Relaxed structures from a DFT study of GeH4 adsorbed on a free monolayer of MoS2, with one top S in 16 missing

They can include metastable forms and reference structures, such as a clean host or a free molecule. Learned potentials proposed many of the starting structures, and made any amorphous part.

A slab (GeH4Mo16S31), relaxed in r2SCAN+rVV10 with the first atom held:
52
Lattice="12.6927 0 0 -6.3464 10.9922 0 0 0 20" pbc="T T F"
S 1.587 0.916 5.052
S 6.331 9.177 4.999
S 4.748 0.934 5.104
S 7.913 0.934 5.104
S 11.074 0.916 5.052
S -0.016 3.68 5.078
S 3.167 3.675 5.092
S 6.331 3.676 5.103
S 9.494 3.676 5.093
S -1.604 6.431 5.079
S 1.573 6.431 5.079
S 4.766 6.423 5.051
S 7.895 6.423 5.052
S -3.195 9.199 5.053
S -0.015 9.189 5.094
S 3.164 9.2 5.053
Mo -0.016 1.818 6.607
Mo 3.152 1.838 6.646
Mo 9.509 1.838 6.646
Mo -1.607 4.595 6.635
Mo 1.576 4.594 6.635
Mo 4.751 4.606 6.645
Mo 7.911 4.607 6.646
Mo -3.216 7.361 6.609
Mo -0.015 7.351 6.636
Mo 3.186 7.361 6.608
Mo 6.331 7.401 6.567
Mo -4.824 10.065 6.567
Mo -1.614 10.094 6.647
Mo 1.584 10.094 6.648
Mo 4.793 10.066 6.568
Mo 6.331 1.849 6.663
S 1.523 0.859 8.163
S 4.733 0.927 8.211
S 7.929 0.927 8.212
S 11.137 0.861 8.162
S -0.015 3.658 8.174
S 3.154 3.683 8.199
S 6.33 3.694 8.211
S 9.508 3.683 8.199
S -1.622 6.44 8.175
S 1.592 6.44 8.175
S 4.785 6.504 8.161
S 7.876 6.507 8.163
S -3.277 9.173 8.164
S -0.016 9.172 8.2
S 3.246 9.173 8.164
H 6.453 9.163 9.947
Ge 5.645 9.147 11.238
H 4.688 10.329 11.242
H 4.854 7.851 11.318
H 6.588 9.245 12.427

A slab (GeH4Mo16S31), relaxed in r2SCAN+rVV10 with the first atom held:
52
Lattice="12.6927 0 0 -6.3464 10.9922 0 0 0 20" pbc="T T F"
S 1.587 0.916 5.052
S 6.329 9.178 5.004
S 4.747 0.936 5.103
S 7.912 0.937 5.104
S 11.071 0.915 5.052
S -0.017 3.68 5.074
S 3.167 3.677 5.091
S 6.33 3.678 5.104
S 9.491 3.677 5.091
S -1.606 6.434 5.076
S 1.572 6.433 5.077
S 4.766 6.426 5.055
S 7.892 6.426 5.054
S -3.198 9.202 5.053
S -0.017 9.191 5.093
S 3.163 9.201 5.055
Mo -0.017 1.817 6.604
Mo 3.151 1.84 6.646
Mo 9.508 1.84 6.646
Mo -1.609 4.597 6.631
Mo 1.575 4.596 6.632
Mo 4.75 4.608 6.646
Mo 7.909 4.609 6.647
Mo -3.218 7.362 6.607
Mo -0.017 7.352 6.634
Mo 3.183 7.362 6.61
Mo 6.329 7.402 6.572
Mo -4.824 10.067 6.571
Mo -1.616 10.095 6.647
Mo 1.582 10.095 6.647
Mo 4.791 10.067 6.572
Mo 6.33 1.851 6.663
S 1.522 0.864 8.163
S 4.731 0.928 8.211
S 7.928 0.929 8.211
S 11.137 0.864 8.163
S -0.018 3.658 8.162
S 3.151 3.685 8.199
S 6.33 3.695 8.211
S 9.509 3.686 8.199
S -1.624 6.442 8.172
S 1.588 6.44 8.175
S 4.781 6.506 8.165
S 7.878 6.507 8.164
S -3.276 9.174 8.164
S -0.017 9.173 8.199
S 3.241 9.174 8.165
H 1.466 4.414 11.026
H -0.928 5.071 11.026
H -0.291 2.702 11.416
Ge 0.107 4.151 11.659
H 0.18 4.42 13.156

A slab (GeH4Mo16S31), relaxed in r2SCAN+rVV10 with the first atom held:
52
Lattice="12.6927 0 0 -6.3464 10.9922 0 0 0 20" pbc="T T F"
S 1.587 0.916 5.052
S 11.075 0.916 5.05
S 4.767 6.425 5.05
S 7.893 6.426 5.049
S 3.165 9.2 5.05
S 6.33 9.179 5
S 4.747 0.936 5.1
S 7.912 0.936 5.097
S -0.015 3.679 5.073
S 3.167 3.676 5.089
S 6.33 3.678 5.099
S 9.493 3.676 5.087
S -1.605 6.432 5.073
S 1.573 6.431 5.074
S -3.197 9.201 5.051
S -0.017 9.189 5.088
Mo -0.016 1.819 6.606
Mo 3.152 1.839 6.644
Mo 9.508 1.838 6.64
Mo -1.606 4.596 6.628
Mo 1.575 4.595 6.631
Mo 4.75 4.608 6.642
Mo 7.909 4.609 6.642
Mo -3.217 7.362 6.604
Mo -0.017 7.351 6.631
Mo 3.184 7.362 6.605
Mo 6.33 7.402 6.567
Mo -4.824 10.066 6.569
Mo -1.615 10.095 6.643
Mo 1.582 10.094 6.641
Mo 4.791 10.067 6.568
Mo 6.331 1.85 6.658
S 1.524 0.863 8.162
S 4.734 0.928 8.208
S 7.928 0.926 8.205
S 11.135 0.863 8.161
S -0.017 3.661 8.17
S 3.153 3.685 8.196
S 6.33 3.695 8.207
S 9.509 3.684 8.188
S -1.623 6.44 8.17
S 1.589 6.441 8.17
S 4.782 6.506 8.161
S 7.878 6.507 8.159
S -3.274 9.173 8.161
S -0.016 9.173 8.195
S 3.241 9.174 8.16
H 8.08 5.001 10.923
H 8.073 2.523 11.044
H 10.14 3.788 11.592
Ge 8.621 3.795 11.676
H 8.188 3.868 13.133
